Relaxed structures from a DFT study of BuPO3H2 adsorbed on bare β-Mo2N(001)

They can include metastable forms and reference structures, such as a clean host or a free molecule. Learned potentials proposed many of the starting structures, and made any amorphous part.

A slab (C4H11Mo64N32O3P), relaxed in r2SCAN+rVV10 with the first 48 atoms held:
115
Lattice="12.0144 0 0 0 12.0144 0 0 0 30" pbc="T T F"
Mo 3.004 0 5
Mo 9.011 0 5
Mo 0 3.004 5
Mo 6.007 3.004 5
Mo 3.004 6.007 5
Mo 9.011 6.007 5
Mo 0 9.011 5
Mo 6.007 9.011 5
N 4.505 1.502 5.111
N 10.513 1.502 5.111
N 1.502 4.505 5.111
N 7.509 4.505 5.111
N 4.505 7.509 5.111
N 10.513 7.509 5.111
N 1.502 10.513 5.111
N 7.509 10.513 5.111
Mo 0 0 5.221
Mo 6.007 0 5.221
Mo 3.004 3.004 5.221
Mo 9.011 3.004 5.221
Mo 0 6.007 5.221
Mo 6.007 6.007 5.221
Mo 3.004 9.011 5.221
Mo 9.011 9.011 5.221
Mo 1.502 1.502 6.975
Mo 7.509 1.502 6.975
Mo 4.505 4.505 6.975
Mo 10.513 4.505 6.975
Mo 1.502 7.509 6.975
Mo 7.509 7.509 6.975
Mo 4.505 10.513 6.975
Mo 10.513 10.513 6.975
N 3.004 0 7.085
N 9.011 0 7.085
N 0 3.004 7.085
N 6.007 3.004 7.085
N 3.004 6.007 7.085
N 9.011 6.007 7.085
N 0 9.011 7.085
N 6.007 9.011 7.085
Mo 4.505 1.502 7.196
Mo 10.513 1.502 7.196
Mo 1.502 4.505 7.196
Mo 7.509 4.505 7.196
Mo 4.505 7.509 7.196
Mo 10.513 7.509 7.196
Mo 1.502 10.513 7.196
Mo 7.509 10.513 7.196
N 1.487 1.516 9.046
N 7.503 1.504 9.071
N 4.505 4.502 9.073
N 10.509 4.509 9.088
N 1.5 7.515 9.071
N 7.512 7.506 9.085
N 4.509 10.509 9.057
N 10.516 10.513 9.073
Mo 0.006 0.015 9.153
Mo 2.989 2.998 9.154
Mo 9.004 3.007 9.186
Mo 6.013 5.996 9.185
Mo 12.011 6.013 9.186
Mo 3.029 9.03 9.162
Mo 9.023 9.005 9.185
Mo 5.989 11.989 9.16
Mo 2.984 0.02 9.304
Mo 0.011 2.994 9.311
Mo 6.029 3.026 9.302
Mo 3.006 6.016 9.299
Mo 9.012 6.006 9.314
Mo 6 9.018 9.31
Mo 11.993 8.99 9.302
Mo 9.001 12.012 9.299
Mo 4.547 1.521 10.978
Mo 10.512 1.485 10.961
Mo 1.519 4.506 10.961
Mo 7.522 4.504 10.968
Mo 4.504 7.518 10.97
Mo 10.514 7.497 10.968
Mo 1.481 10.471 10.977
Mo 7.499 10.514 10.97
Mo 1.549 1.457 11.135
Mo 7.567 1.52 11.057
Mo 10.537 4.482 11.073
Mo 4.53 4.585 11.057
Mo 1.485 7.452 11.058
Mo 7.487 7.531 11.069
Mo 10.431 10.49 11.056
Mo 4.372 10.644 11.132
N 3.021 3.045 11.272
N 3.01 8.952 11.278
N 6.066 12.008 11.275
N 11.974 11.998 11.27
N 9.024 3.016 11.385
N 6.037 6.018 11.385
N 12.003 5.995 11.385
N 9.001 8.981 11.385
O 2.046 0.958 13.069
O 4.468 1.24 13.103
O 1.752 10.549 13.096
P 3.174 11.848 13.138
H 4.016 2 13.496
H 0.994 11.012 13.481
H 3.954 9.411 14.48
H 5.357 10.46 14.49
C 3.501 11.47 14.904
C 4.414 10.253 15.013
H 3.961 0.33 15.37
H 2.541 11.28 15.391
H 5.162 7.767 16.01
H 6.576 8.818 16.019
C 4.713 9.841 16.449
C 5.622 8.621 16.513
H 3.771 9.633 16.968
H 5.177 10.681 16.977
H 5.833 8.328 17.543

A slab (C4H11Mo64N32O3P), relaxed in r2SCAN+rVV10 with the first 48 atoms held:
115
Lattice="12.0144 0 0 0 12.0144 0 0 0 30" pbc="T T F"
Mo 3.004 0 5
Mo 9.011 0 5
Mo 0 3.004 5
Mo 6.007 3.004 5
Mo 3.004 6.007 5
Mo 9.011 6.007 5
Mo 0 9.011 5
Mo 6.007 9.011 5
N 4.505 1.502 5.111
N 10.513 1.502 5.111
N 1.502 4.505 5.111
N 7.509 4.505 5.111
N 4.505 7.509 5.111
N 10.513 7.509 5.111
N 1.502 10.513 5.111
N 7.509 10.513 5.111
Mo 0 0 5.221
Mo 6.007 0 5.221
Mo 3.004 3.004 5.221
Mo 9.011 3.004 5.221
Mo 0 6.007 5.221
Mo 6.007 6.007 5.221
Mo 3.004 9.011 5.221
Mo 9.011 9.011 5.221
Mo 1.502 1.502 6.975
Mo 7.509 1.502 6.975
Mo 4.505 4.505 6.975
Mo 10.513 4.505 6.975
Mo 1.502 7.509 6.975
Mo 7.509 7.509 6.975
Mo 4.505 10.513 6.975
Mo 10.513 10.513 6.975
N 3.004 0 7.085
N 9.011 0 7.085
N 0 3.004 7.085
N 6.007 3.004 7.085
N 3.004 6.007 7.085
N 9.011 6.007 7.085
N 0 9.011 7.085
N 6.007 9.011 7.085
Mo 4.505 1.502 7.196
Mo 10.513 1.502 7.196
Mo 1.502 4.505 7.196
Mo 7.509 4.505 7.196
Mo 4.505 7.509 7.196
Mo 10.513 7.509 7.196
Mo 1.502 10.513 7.196
Mo 7.509 10.513 7.196
N 4.508 10.516 9.032
N 1.501 1.5 9.083
N 7.505 1.494 9.079
N 4.507 4.51 9.08
N 10.512 4.5 9.083
N 1.507 7.513 9.081
N 7.504 7.515 9.082
N 10.509 10.511 9.077
Mo 0 0.002 9.186
Mo 2.998 3.007 9.184
Mo 9.006 2.989 9.188
Mo 0.01 6.006 9.186
Mo 6.013 6.014 9.187
Mo 3.021 9.024 9.172
Mo 9.003 9.005 9.189
Mo 6.008 12 9.173
Mo 9.017 0.003 9.306
Mo 0.001 3.002 9.31
Mo 6.002 3.001 9.303
Mo 3.005 6.006 9.306
Mo 9.02 6.002 9.301
Mo 5.991 9.018 9.322
Mo 12.011 9.009 9.304
Mo 3.012 11.999 9.314
Mo 4.518 1.532 10.97
Mo 10.52 1.497 10.969
Mo 1.505 4.497 10.972
Mo 7.511 4.51 10.971
Mo 4.508 7.501 10.978
Mo 10.509 7.501 10.97
Mo 1.478 10.5 10.965
Mo 7.505 10.508 10.992
Mo 1.515 1.491 11.07
Mo 7.542 1.559 11.068
Mo 4.509 4.488 11.07
Mo 10.508 4.517 11.069
Mo 1.471 7.479 11.066
Mo 7.498 7.491 11.075
Mo 4.465 10.496 11.105
Mo 10.53 10.517 11.066
N 6.002 0.019 11.29
N 2.97 8.987 11.312
N 9.043 8.997 11.343
N 0.006 0.004 11.377
N 2.997 3.004 11.372
N 9.033 3.019 11.381
N 6.004 5.989 11.365
N 12.01 5.99 11.381
H 6.886 9.175 12.837
O 4.538 10.44 13.259
O 7.075 10.035 13.369
H 6.144 0.651 13.633
H 4.747 7.906 13.602
H 3.94 5.603 14.086
P 5.77 10.608 14.087
H 5.686 5.701 14.327
O 6.135 0.081 14.431
C 4.643 7.573 14.648
C 4.722 6.054 14.703
H 3.654 7.921 14.963
H 6.712 7.961 15.112
C 5.725 8.228 15.504
C 5.63 9.758 15.646
H 4.6 5.688 15.725
H 4.669 10.053 16.077
H 6.419 10.135 16.3
H 5.678 7.806 16.513

A slab (C4H11Mo64N32O3P), relaxed in r2SCAN+rVV10 with the first 48 atoms held:
115
Lattice="12.0144 0 0 0 12.0144 0 0 0 30" pbc="T T F"
Mo 3.004 0 5
Mo 9.011 0 5
Mo 0 3.004 5
Mo 6.007 3.004 5
Mo 3.004 6.007 5
Mo 9.011 6.007 5
Mo 0 9.011 5
Mo 6.007 9.011 5
N 4.505 1.502 5.111
N 10.513 1.502 5.111
N 1.502 4.505 5.111
N 7.509 4.505 5.111
N 4.505 7.509 5.111
N 10.513 7.509 5.111
N 1.502 10.513 5.111
N 7.509 10.513 5.111
Mo 0 0 5.221
Mo 6.007 0 5.221
Mo 3.004 3.004 5.221
Mo 9.011 3.004 5.221
Mo 0 6.007 5.221
Mo 6.007 6.007 5.221
Mo 3.004 9.011 5.221
Mo 9.011 9.011 5.221
Mo 1.502 1.502 6.975
Mo 7.509 1.502 6.975
Mo 4.505 4.505 6.975
Mo 10.513 4.505 6.975
Mo 1.502 7.509 6.975
Mo 7.509 7.509 6.975
Mo 4.505 10.513 6.975
Mo 10.513 10.513 6.975
N 3.004 0 7.085
N 9.011 0 7.085
N 0 3.004 7.085
N 6.007 3.004 7.085
N 3.004 6.007 7.085
N 9.011 6.007 7.085
N 0 9.011 7.085
N 6.007 9.011 7.085
Mo 4.505 1.502 7.196
Mo 10.513 1.502 7.196
Mo 1.502 4.505 7.196
Mo 7.509 4.505 7.196
Mo 4.505 7.509 7.196
Mo 10.513 7.509 7.196
Mo 1.502 10.513 7.196
Mo 7.509 10.513 7.196
N 7.522 1.494 9.036
N 10.506 10.513 9.028
N 1.497 1.504 9.088
Mo 9.023 2.991 9.131
N 4.511 4.518 9.087
N 10.517 4.502 9.069
N 1.502 7.498 9.081
N 7.51 7.521 9.059
Mo 9.005 9.015 9.09
N 4.508 10.513 9.082
Mo 6.026 0.016 9.183
Mo 2.998 3.017 9.187
Mo 0.008 5.98 9.19
Mo 6.007 6.038 9.192
Mo 3.011 8.994 9.183
Mo 11.989 11.996 9.194
Mo 3.004 0.003 9.309
Mo 9.015 0.012 9.345
Mo 6 2.983 9.3
Mo 12.009 2.997 9.306
Mo 3.002 6.007 9.312
Mo 9.005 6.01 9.3
Mo 0.006 9.028 9.295
Mo 5.978 8.984 9.294
Mo 7.524 4.534 10.936
Mo 10.507 7.489 10.937
Mo 4.46 1.492 10.962
Mo 10.44 1.466 11.039
Mo 1.498 4.502 10.969
Mo 4.496 7.507 10.972
Mo 1.55 10.514 10.96
Mo 1.489 1.519 11.069
Mo 7.353 1.544 11.127
Mo 4.485 4.464 11.071
Mo 10.516 4.564 11.058
Mo 7.445 7.447 11.075
Mo 1.478 7.528 11.066
Mo 4.5 10.491 11.064
Mo 10.604 10.514 11.105
Mo 7.647 10.601 11.053
N 8.994 3.02 11.224
N 9.023 8.951 11.17
N 0.058 0.005 11.338
N 5.937 11.993 11.326
N 2.978 2.997 11.393
N 0.017 6.011 11.387
N 5.958 5.96 11.373
N 3.007 8.993 11.382
O 9.533 0.855 13.173
O 7.269 1.799 13.184
O 10.313 10.514 13.158
P 8.968 11.302 13.151
H 8.685 1.447 13.325
H 6.849 7.676 13.265
H 6.986 2.677 13.454
H 7.967 6.468 14.004
H 9.036 8.703 13.962
H 6.663 9.863 14.059
C 7.383 7.37 14.193
C 8.233 8.529 14.682
C 8.242 11.094 14.816
H 6.57 7.115 14.879
C 7.411 9.809 14.862
H 7.616 11.969 15.005
H 9.069 11.086 15.534
H 8.725 8.266 15.623
H 6.85 9.766 15.8

The free adsorbate (C4H11O3P), relaxed in r2SCAN+rVV10:
19
C4H11O3P
C 1.635 -2.032 1.395
C 0.682 -0.849 1.489
C 0.271 -0.325 0.117
C -0.693 0.859 0.219
P -1.237 1.533 -1.345
O -2.168 2.667 -1.329
O 0.15 1.847 -2.086
O -1.816 0.243 -2.101
H 1.176 -2.862 0.853
H 2.549 -1.757 0.863
H 1.921 -2.396 2.383
H 1.15 -0.039 2.058
H -0.214 -1.137 2.048
H 1.161 -0.024 -0.442
H -0.199 -1.13 -0.455
H -1.599 0.579 0.764
H -0.235 1.69 0.765
H 0.077 2.657 -2.602
H -2.611 0.475 -2.593

A slab (C4H11Mo64N32O3P), relaxed in rev-vdW-DF2 with the first 48 atoms held:
115
Lattice="12.0456 0 0 0 12.0456 0 0 0 30.078" pbc="T T F"
Mo 3.012 0 5.013
Mo 9.034 0 5.013
Mo 0 3.012 5.013
Mo 6.023 3.012 5.013
Mo 3.012 6.023 5.013
Mo 9.034 6.023 5.013
Mo 0 9.034 5.013
Mo 6.023 9.034 5.013
N 4.517 1.506 5.124
N 10.54 1.506 5.124
N 1.506 4.517 5.124
N 7.529 4.517 5.124
N 4.517 7.529 5.124
N 10.54 7.529 5.124
N 1.506 10.54 5.124
N 7.529 10.54 5.124
Mo 0 0 5.235
Mo 6.023 0 5.235
Mo 3.012 3.012 5.235
Mo 9.034 3.012 5.235
Mo 0 6.023 5.235
Mo 6.023 6.023 5.235
Mo 3.012 9.034 5.235
Mo 9.034 9.034 5.235
Mo 1.506 1.506 6.993
Mo 7.529 1.506 6.993
Mo 4.517 4.517 6.993
Mo 10.54 4.517 6.993
Mo 1.506 7.529 6.993
Mo 7.529 7.529 6.993
Mo 4.517 10.54 6.993
Mo 10.54 10.54 6.993
N 3.012 0 7.103
N 9.034 0 7.103
N 0 3.012 7.103
N 6.023 3.012 7.103
N 3.012 6.023 7.103
N 9.034 6.023 7.103
N 0 9.034 7.103
N 6.023 9.034 7.103
Mo 4.517 1.506 7.215
Mo 10.54 1.506 7.215
Mo 1.506 4.517 7.215
Mo 7.529 4.517 7.215
Mo 4.517 7.529 7.215
Mo 10.54 7.529 7.215
Mo 1.506 10.54 7.215
Mo 7.529 10.54 7.215
N 1.492 1.52 9.073
N 7.525 1.508 9.097
N 4.518 4.516 9.098
N 10.538 4.519 9.111
N 1.503 7.532 9.097
N 7.53 7.527 9.109
N 4.517 10.54 9.086
N 10.541 10.539 9.098
Mo 0.004 0.012 9.179
Mo 2.999 3.007 9.18
Mo 9.032 3.015 9.206
Mo 6.028 6.015 9.206
Mo 12.042 6.025 9.206
Mo 3.034 9.049 9.188
Mo 9.042 9.029 9.206
Mo 6.008 12.023 9.188
Mo 2.992 0.02 9.32
Mo 0.011 3.001 9.333
Mo 6.041 3.03 9.319
Mo 3.013 6.03 9.32
Mo 9.036 6.021 9.333
Mo 6.014 9.043 9.331
Mo 12.027 9.016 9.319
Mo 9.027 12.044 9.32
Mo 4.558 1.526 11.012
Mo 10.537 1.491 11.001
Mo 1.52 4.52 11.001
Mo 7.538 4.515 11.007
Mo 4.518 7.535 11.01
Mo 10.542 7.519 11.007
Mo 1.485 10.499 11.012
Mo 7.522 10.539 11.01
Mo 7.58 1.52 11.089
Mo 10.558 4.5 11.105
Mo 4.539 4.587 11.089
Mo 1.492 7.477 11.089
Mo 7.513 7.544 11.101
Mo 10.47 10.519 11.089
Mo 1.555 1.457 11.171
Mo 4.394 10.664 11.163
N 3.027 3.05 11.298
N 3.02 8.978 11.306
N 6.079 12.038 11.306
N 12.007 12.03 11.297
N 9.044 3.021 11.401
N 6.05 6.03 11.401
N 12.037 6.014 11.401
N 9.027 9.008 11.401
O 2.047 0.964 13.11
O 4.492 1.259 13.14
O 1.747 10.563 13.137
P 3.185 11.874 13.177
H 4.031 2.027 13.533
H 0.98 11.03 13.526
H 5.449 10.631 14.546
H 4.114 9.476 14.554
C 3.519 11.514 14.959
C 4.518 10.362 15.078
H 3.915 0.384 15.426
H 2.562 11.259 15.439
H 5.457 7.937 16.111
H 6.797 9.102 16.104
C 4.85 9.989 16.522
C 5.852 8.839 16.604
H 5.253 10.875 17.043
H 3.921 9.716 17.051
H 6.085 8.577 17.646

A slab (C4H11Mo64N32O3P), relaxed in vdW-DF2 with the first 48 atoms held:
115
Lattice="12.3616 0 0 0 12.3616 0 0 0 30.867" pbc="T T F"
Mo 3.091 0 5.144
Mo 9.271 0 5.144
Mo 0 3.091 5.144
Mo 6.181 3.091 5.144
Mo 3.091 6.181 5.144
Mo 9.271 6.181 5.144
Mo 0 9.271 5.144
Mo 6.181 9.271 5.144
N 4.635 1.545 5.259
N 10.817 1.545 5.259
N 1.545 4.635 5.259
N 7.726 4.635 5.259
N 4.635 7.726 5.259
N 10.817 7.726 5.259
N 1.545 10.817 5.259
N 7.726 10.817 5.259
Mo 0 0 5.372
Mo 6.181 0 5.372
Mo 3.091 3.091 5.372
Mo 9.271 3.091 5.372
Mo 0 6.181 5.372
Mo 6.181 6.181 5.372
Mo 3.091 9.271 5.372
Mo 9.271 9.271 5.372
Mo 1.545 1.545 7.177
Mo 7.726 1.545 7.177
Mo 4.635 4.635 7.177
Mo 10.817 4.635 7.177
Mo 1.545 7.726 7.177
Mo 7.726 7.726 7.177
Mo 4.635 10.817 7.177
Mo 10.817 10.817 7.177
N 3.091 0 7.29
N 9.271 0 7.29
N 0 3.091 7.29
N 6.181 3.091 7.29
N 3.091 6.181 7.29
N 9.271 6.181 7.29
N 0 9.271 7.29
N 6.181 9.271 7.29
Mo 4.635 1.545 7.404
Mo 10.817 1.545 7.404
Mo 1.545 4.635 7.404
Mo 7.726 4.635 7.404
Mo 4.635 7.726 7.404
Mo 10.817 7.726 7.404
Mo 1.545 10.817 7.404
Mo 7.726 10.817 7.404
N 1.517 1.545 9.342
N 1.543 7.733 9.34
N 4.643 10.803 9.322
N 10.813 10.814 9.343
N 7.709 1.545 9.358
N 4.634 4.62 9.358
N 10.818 4.639 9.372
N 7.731 7.73 9.37
Mo 3.106 9.286 9.383
Mo 12.35 12.356 9.388
Mo 3.084 3.053 9.468
Mo 9.279 3.091 9.46
Mo 0.002 6.189 9.459
Mo 6.199 6.179 9.454
Mo 9.285 9.27 9.461
Mo 6.134 12.342 9.469
Mo 3.067 0.009 9.58
Mo 9.268 0.008 9.605
Mo 0.012 3.07 9.623
Mo 6.199 3.107 9.626
Mo 3.099 6.194 9.593
Mo 9.257 6.161 9.627
Mo 12.33 9.24 9.595
Mo 6.166 9.287 9.63
Mo 10.85 1.496 11.31
Mo 1.556 4.636 11.304
Mo 7.745 4.639 11.311
Mo 4.615 7.748 11.308
Mo 10.809 7.701 11.31
Mo 1.496 10.763 11.281
Mo 7.719 10.813 11.324
Mo 4.755 1.64 11.408
Mo 7.842 1.553 11.403
Mo 10.838 4.598 11.418
Mo 4.629 4.788 11.395
Mo 1.475 7.656 11.389
Mo 7.686 7.75 11.414
Mo 10.719 10.75 11.395
Mo 1.73 1.576 11.471
N 3.099 9.219 11.52
Mo 4.515 11.033 11.473
N 12.353 12.355 11.536
N 6.29 0 11.642
N 9.3 3.101 11.717
N 3.152 3.199 11.655
N 6.216 6.197 11.717
N 12.336 6.151 11.72
N 9.255 9.219 11.721
O 5.137 1.922 13.385
O 2.343 0.907 13.452
O 1.829 10.768 13.601
P 3.166 11.919 13.564
H 4.45 2.458 13.816
H 1.071 11.166 14.072
H 5.165 10.246 14.939
C 3.747 11.84 15.325
H 4.478 0.287 15.421
H 3.634 9.685 15.591
C 4.385 10.48 15.675
H 2.895 12.072 15.975
H 6.455 8.865 16.703
C 5.007 10.454 17.087
H 5.754 11.252 17.163
H 4.927 8.289 17.374
C 5.66 9.098 17.416
H 4.233 10.681 17.829
H 6.098 9.102 18.417

A slab (C4H11Mo64N32O3P), relaxed in rev-vdW-DF2 with the first 48 atoms held:
115
Lattice="12.0456 0 0 0 12.0456 0 0 0 30.078" pbc="T T F"
Mo 3.012 0 5.013
Mo 9.034 0 5.013
Mo 0 3.012 5.013
Mo 6.023 3.012 5.013
Mo 3.012 6.023 5.013
Mo 9.034 6.023 5.013
Mo 0 9.034 5.013
Mo 6.023 9.034 5.013
N 4.517 1.506 5.124
N 10.54 1.506 5.124
N 1.506 4.517 5.124
N 7.529 4.517 5.124
N 4.517 7.529 5.124
N 10.54 7.529 5.124
N 1.506 10.54 5.124
N 7.529 10.54 5.124
Mo 0 0 5.235
Mo 6.023 0 5.235
Mo 3.012 3.012 5.235
Mo 9.034 3.012 5.235
Mo 0 6.023 5.235
Mo 6.023 6.023 5.235
Mo 3.012 9.034 5.235
Mo 9.034 9.034 5.235
Mo 1.506 1.506 6.993
Mo 7.529 1.506 6.993
Mo 4.517 4.517 6.993
Mo 10.54 4.517 6.993
Mo 1.506 7.529 6.993
Mo 7.529 7.529 6.993
Mo 4.517 10.54 6.993
Mo 10.54 10.54 6.993
N 3.012 0 7.103
N 9.034 0 7.103
N 0 3.012 7.103
N 6.023 3.012 7.103
N 3.012 6.023 7.103
N 9.034 6.023 7.103
N 0 9.034 7.103
N 6.023 9.034 7.103
Mo 4.517 1.506 7.215
Mo 10.54 1.506 7.215
Mo 1.506 4.517 7.215
Mo 7.529 4.517 7.215
Mo 4.517 7.529 7.215
Mo 10.54 7.529 7.215
Mo 1.506 10.54 7.215
Mo 7.529 10.54 7.215
N 1.501 1.508 9.109
N 7.537 1.496 9.059
N 4.518 4.523 9.111
N 10.543 4.513 9.098
N 1.508 7.52 9.108
N 7.523 7.534 9.091
Mo 9.034 9.043 9.139
N 4.517 10.541 9.105
N 10.537 10.544 9.053
Mo 6.039 0.011 9.2
Mo 3.005 3.021 9.209
Mo 9.04 2.994 9.171
Mo 0.008 6.004 9.21
Mo 6.013 6.04 9.209
Mo 3.019 9.023 9.206
Mo 12.024 12.036 9.216
Mo 3.011 0.004 9.33
Mo 6.021 3 9.322
Mo 12.042 3.009 9.324
Mo 3.01 6.023 9.331
Mo 9.034 6.027 9.318
Mo 0.003 9.046 9.317
Mo 5.996 9.014 9.305
Mo 9.044 0.016 9.368
Mo 4.474 1.496 11.002
Mo 1.502 4.511 11.01
Mo 7.542 4.561 10.981
Mo 4.517 7.531 11.011
Mo 10.536 7.499 10.983
Mo 1.545 10.542 11.003
Mo 1.501 1.52 11.1
Mo 10.468 1.46 11.087
Mo 4.513 4.501 11.105
Mo 10.549 4.562 11.093
Mo 1.489 7.542 11.1
Mo 7.491 7.498 11.087
Mo 4.51 10.524 11.097
Mo 10.606 10.512 11.143
Mo 7.645 10.624 11.09
Mo 7.402 1.575 11.16
N 9.045 8.976 11.229
N 9.025 3.042 11.268
N 0.044 12.041 11.35
N 5.97 12.039 11.333
N 2.997 3.014 11.404
N 0.018 6.024 11.405
N 5.998 6.011 11.402
N 3.015 9.02 11.398
O 9.577 0.858 13.194
O 7.291 1.823 13.216
O 10.319 10.515 13.203
P 8.969 11.32 13.195
H 8.737 1.465 13.363
H 7.007 2.712 13.488
H 8.656 8.587 13.957
H 6.398 7.473 14.082
H 6.563 10.008 14.222
H 7.646 6.468 14.858
C 7.11 7.426 14.927
C 8.07 8.612 14.893
C 8.252 11.182 14.881
C 7.343 9.954 15.006
H 7.679 0.062 15.05
H 9.099 11.152 15.587
H 8.811 8.528 15.707
H 6.513 7.416 15.853
H 6.809 10.002 15.972

A slab (C4H11Mo64N32O3P), relaxed in vdW-DF2 with the first 48 atoms held:
115
Lattice="12.3616 0 0 0 12.3616 0 0 0 30.867" pbc="T T F"
Mo 3.091 0 5.144
Mo 9.271 0 5.144
Mo 0 3.091 5.144
Mo 6.181 3.091 5.144
Mo 3.091 6.181 5.144
Mo 9.271 6.181 5.144
Mo 0 9.271 5.144
Mo 6.181 9.271 5.144
N 4.635 1.545 5.259
N 10.817 1.545 5.259
N 1.545 4.635 5.259
N 7.726 4.635 5.259
N 4.635 7.726 5.259
N 10.817 7.726 5.259
N 1.545 10.817 5.259
N 7.726 10.817 5.259
Mo 0 0 5.372
Mo 6.181 0 5.372
Mo 3.091 3.091 5.372
Mo 9.271 3.091 5.372
Mo 0 6.181 5.372
Mo 6.181 6.181 5.372
Mo 3.091 9.271 5.372
Mo 9.271 9.271 5.372
Mo 1.545 1.545 7.177
Mo 7.726 1.545 7.177
Mo 4.635 4.635 7.177
Mo 10.817 4.635 7.177
Mo 1.545 7.726 7.177
Mo 7.726 7.726 7.177
Mo 4.635 10.817 7.177
Mo 10.817 10.817 7.177
N 3.091 0 7.29
N 9.271 0 7.29
N 0 3.091 7.29
N 6.181 3.091 7.29
N 3.091 6.181 7.29
N 9.271 6.181 7.29
N 0 9.271 7.29
N 6.181 9.271 7.29
Mo 4.635 1.545 7.404
Mo 10.817 1.545 7.404
Mo 1.545 4.635 7.404
Mo 7.726 4.635 7.404
Mo 4.635 7.726 7.404
Mo 10.817 7.726 7.404
Mo 1.545 10.817 7.404
Mo 7.726 10.817 7.404
N 7.746 1.535 9.322
N 10.822 4.628 9.348
N 7.721 7.738 9.341
N 10.808 10.819 9.308
N 1.539 1.547 9.366
Mo 9.286 3.08 9.382
N 4.641 4.648 9.367
N 1.544 7.711 9.363
Mo 3.093 9.252 9.449
Mo 9.26 9.275 9.355
N 4.638 10.819 9.36
Mo 6.203 0.019 9.466
Mo 3.088 3.104 9.456
Mo 0.008 6.152 9.467
Mo 6.174 6.205 9.467
Mo 12.339 12.341 9.474
Mo 3.087 0.001 9.612
Mo 6.171 3.067 9.607
Mo 12.36 3.087 9.613
Mo 3.089 6.18 9.622
Mo 9.267 6.18 9.601
Mo 6.141 9.242 9.594
Mo 0.009 9.294 9.602
Mo 9.272 0.011 9.673
Mo 4.574 1.542 11.307
Mo 1.548 4.624 11.318
Mo 7.762 4.669 11.282
Mo 4.635 7.735 11.321
Mo 10.796 7.707 11.279
Mo 1.602 10.81 11.309
Mo 10.749 1.53 11.376
Mo 1.527 1.56 11.408
Mo 4.632 4.618 11.414
Mo 10.846 4.724 11.401
Mo 1.519 7.74 11.41
Mo 7.663 7.653 11.394
Mo 4.626 10.797 11.403
Mo 10.929 10.823 11.448
Mo 7.859 10.888 11.396
Mo 7.516 1.585 11.487
N 9.262 3.11 11.512
N 9.285 9.213 11.478
N 0.07 0.005 11.671
N 3.071 3.091 11.712
N 6.144 6.146 11.725
N 0.029 6.196 11.725
N 3.095 9.248 11.704
N 6.092 12.325 11.663
O 10.574 10.798 13.548
O 9.819 0.841 13.605
O 7.426 1.856 13.554
P 9.205 11.583 13.616
H 9.042 1.455 13.785
H 7.061 2.694 13.872
H 8.869 8.779 14.449
H 6.609 7.69 14.74
H 6.821 10.258 14.805
C 8.345 8.838 15.41
C 8.559 11.432 15.355
H 7.888 6.698 15.451
C 7.366 7.654 15.532
C 7.636 10.203 15.538
H 8.004 12.353 15.555
H 9.43 11.395 16.017
H 9.121 8.761 16.18
H 6.84 7.672 16.491
H 7.164 10.271 16.524
